Relaxed point defects in WZr3N6 (Ia-3)

Each is one defect in a periodic cell, named by the atoms that it adds and removes. Nearby atoms may have rearranged, and its site needn't be the most stable one. Unless it was free, the lattice is the bulk crystal's, which may come from another functional.

One N vacancy (N47W8Zr24), relaxed in r2SCAN:
79
Lattice="0 0 -9.9944 0 9.9944 0 9.9944 0 0" pbc="T T T"
Zr 9.991 7.563 -9.58
Zr 4.986 2.553 -9.527
N 6.568 3.821 -8.866
N 8.467 8.849 -8.884
N 8.847 1.722 -8.776
N 1.095 3.374 -8.807
N 1.722 6.21 -8.827
N 6.171 6.698 -8.76
N 3.896 8.364 -8.819
N 3.35 1.219 -8.681
N 6.237 1.148 -8.366
N 8.791 6.174 -8.367
N 3.732 3.861 -8.336
N 1.261 8.838 -8.308
W 2.348 2.457 -7.638
Zr 4.66 9.842 -7.567
W 7.59 2.37 -7.53
Zr 5.372 4.923 -7.475
Zr 0.386 4.994 -7.487
W 2.45 7.375 -7.513
W 7.433 7.353 -7.483
Zr 9.628 9.924 -7.472
N 8.743 3.845 -6.686
N 6.274 8.809 -6.675
N 1.301 1.185 -6.605
N 3.797 6.176 -6.624
N 8.324 1.219 -6.173
N 6.06 3.373 -6.174
N 6.721 6.198 -6.166
N 1.173 6.712 -6.227
N 8.912 8.399 -6.181
N 1.553 3.855 -6.103
N 3.479 8.866 -6.099
Zr 0.009 2.575 -5.399
Zr 4.999 7.554 -5.406
Zr 2.522 0.344 -4.955
Zr 7.501 4.533 -5.002
Zr 2.483 5.391 -5.002
Zr 7.501 9.555 -5.005
Zr 5.01 2.587 -4.574
Zr 0.013 7.556 -4.57
N 3.41 3.817 -3.869
N 1.581 8.828 -3.874
N 6.747 1.206 -3.814
N 1.165 1.696 -3.754
N 8.899 3.424 -3.828
N 8.269 6.213 -3.832
N 3.838 6.699 -3.765
N 6.121 8.388 -3.811
N 3.797 1.149 -3.419
N 1.211 6.166 -3.371
N 6.215 3.817 -3.319
N 8.764 8.829 -3.294
W 2.44 2.421 -2.55
W 7.397 2.403 -2.454
Zr 4.598 4.948 -2.465
Zr 9.594 4.961 -2.53
W 2.588 7.408 -2.518
W 7.583 7.404 -2.499
Zr 5.408 9.944 -2.54
Zr 0.412 9.952 -2.454
N 1.233 3.845 -1.692
N 3.764 8.842 -1.691
N 8.797 1.154 -1.624
N 6.204 6.149 -1.624
N 1.75 1.222 -1.159
N 6.157 1.708 -1.221
N 3.905 3.401 -1.175
N 3.279 6.217 -1.177
N 8.83 6.694 -1.229
N 1.124 8.406 -1.172
N 8.402 3.822 -1.138
N 6.571 8.83 -1.117
Zr 9.964 2.557 -0.476
Zr 5.023 7.548 -0.441
Zr 7.511 0.369 -0.001
Zr 2.508 4.568 -0.037
Zr 7.489 5.383 0
Zr 2.494 9.565 0
